Relaxed crystal structures

CaYS2 (R-3m), relaxed in r2SCAN+rVV10:
{"group": "R-3m", "cell": {"a": 3.921, "c": 19.491}, "sites": [["Ca", "3a", 0, 0, 0], ["Y", "3b", 0, 0, 0.5], ["S", "6c", 0, 0, 0.2486]]}

YMgS2 (R-3m), relaxed in r2SCAN+rVV10:
{"group": "R-3m", "cell": {"a": 3.735, "c": 19.141}, "sites": [["Mg", "3a", 0, 0, 0], ["Y", "3b", 0, 0, 0.5], ["S", "6c", 0, 0, 0.2574]]}

KY2S3 (P-3m1), relaxed in r2SCAN+rVV10:
{"group": "P-3m1", "cell": {"a": 3.96, "c": 10.493}, "sites": [["K", "1a", 0, 0, 0], ["Y", "2d", "2/3", "1/3", 0.346], ["S", "2d", "1/3", "2/3", 0.2047], ["S", "1b", 0, 0, 0.5]]}

Li2Y2S3 (R-3m), relaxed in r2SCAN+rVV10:
{"group": "R-3m", "cell": {"a": 3.924, "c": 29.136}, "sites": [["Li", "6c", 0, 0, 0.1379], ["Y", "6c", 0, 0, 0.3837], ["S", "6c", 0, 0, 0.223], ["S", "3a", 0, 0, 0]]}

Li2Ca2S3 (R-3m), relaxed in r2SCAN+rVV10:
{"group": "R-3m", "cell": {"a": 4.007, "c": 29.58}, "sites": [["Li", "6c", 0, 0, 0.1392], ["Ca", "6c", 0, 0, 0.3888], ["S", "6c", 0, 0, 0.2222], ["S", "3a", 0, 0, 0]]}

Li2Y2S3 (R-3m), relaxed in PBEsol:
{"group": "R-3m", "cell": {"a": 3.896, "c": 28.907}, "sites": [["Li", "6c", 0, 0, 0.1375], ["Y", "6c", 0, 0, 0.3837], ["S", "6c", 0, 0, 0.2234], ["S", "3a", 0, 0, 0]]}

Li2YS2 (P-3m1), relaxed in r2SCAN+rVV10:
{"group": "P-3m1", "cell": {"a": 3.895, "c": 6.632}, "sites": [["Y", "1a", 0, 0, 0], ["S", "2d", "1/3", "2/3", 0.2519], ["Li", "2d", "1/3", "2/3", 0.6277]]}

Li2YS2 (P63/mmc), relaxed in r2SCAN+rVV10:
{"group": "P6_3/mmc", "cell": {"a": 3.865, "c": 13.601}, "sites": [["Y", "2b", 0, 0, 0.25], ["S", "4f", "1/3", "2/3", 0.1207], ["Li", "4f", "1/3", "2/3", 0.9379]]}

Li4Y3S5 (R-3m), relaxed in r2SCAN+rVV10:
{"group": "R-3m", "cell": {"a": 3.911, "c": 49.038}, "sites": [["Li", "6c", 0, 0, 0.0819], ["Li", "6c", 0, 0, 0.2171], ["Y", "6c", 0, 0, 0.3634], ["Y", "3b", 0, 0, 0.5], ["S", "3a", 0, 0, 0], ["S", "6c", 0, 0, 0.2675], ["S", "6c", 0, 0, 0.1328]]}

YGaS (P4/nmm), relaxed in r2SCAN+rVV10:
{"group": "P4/nmm", "origin": 2, "cell": {"a": 3.764, "c": 8.997}, "sites": [["Ga", "2a", 0.75, 0.25, 0], ["Y", "2c", 0.25, 0.25, 0.3038], ["S", "2c", 0.25, 0.25, 0.6227]]}

Y2AsTeS2 (P-4m2), relaxed in r2SCAN+rVV10:
{"group": "P-4m2", "cell": {"a": 3.99, "c": 8.382}, "sites": [["As", "1a", 0, 0, 0], ["Te", "1b", 0.5, 0.5, 0], ["Y", "2g", 0, 0.5, 0.2979], ["S", "2g", 0, 0.5, 0.628]]}

Y2GeSbS2 (P-4m2), relaxed in PBEsol:
{"group": "P-4m2", "cell": {"a": 3.856, "c": 8.628}, "sites": [["Ge", "1a", 0, 0, 0], ["Sb", "1b", 0.5, 0.5, 0], ["Y", "2g", 0, 0.5, 0.3041], ["S", "2g", 0, 0.5, 0.6248]]}

YTeSeS (Cmcm), relaxed in r2SCAN+rVV10:
{"group": "Cmcm", "cell": {"a": 3.966, "b": 24.233, "c": 4.036}, "sites": [["Y", "4c", 0, 0.1802, 0.25], ["S", "4c", 0, 0.294, 0.25], ["Te", "4c", 0, 0.9268, 0.25], ["Se", "4c", 0, 0.5804, 0.25]]}
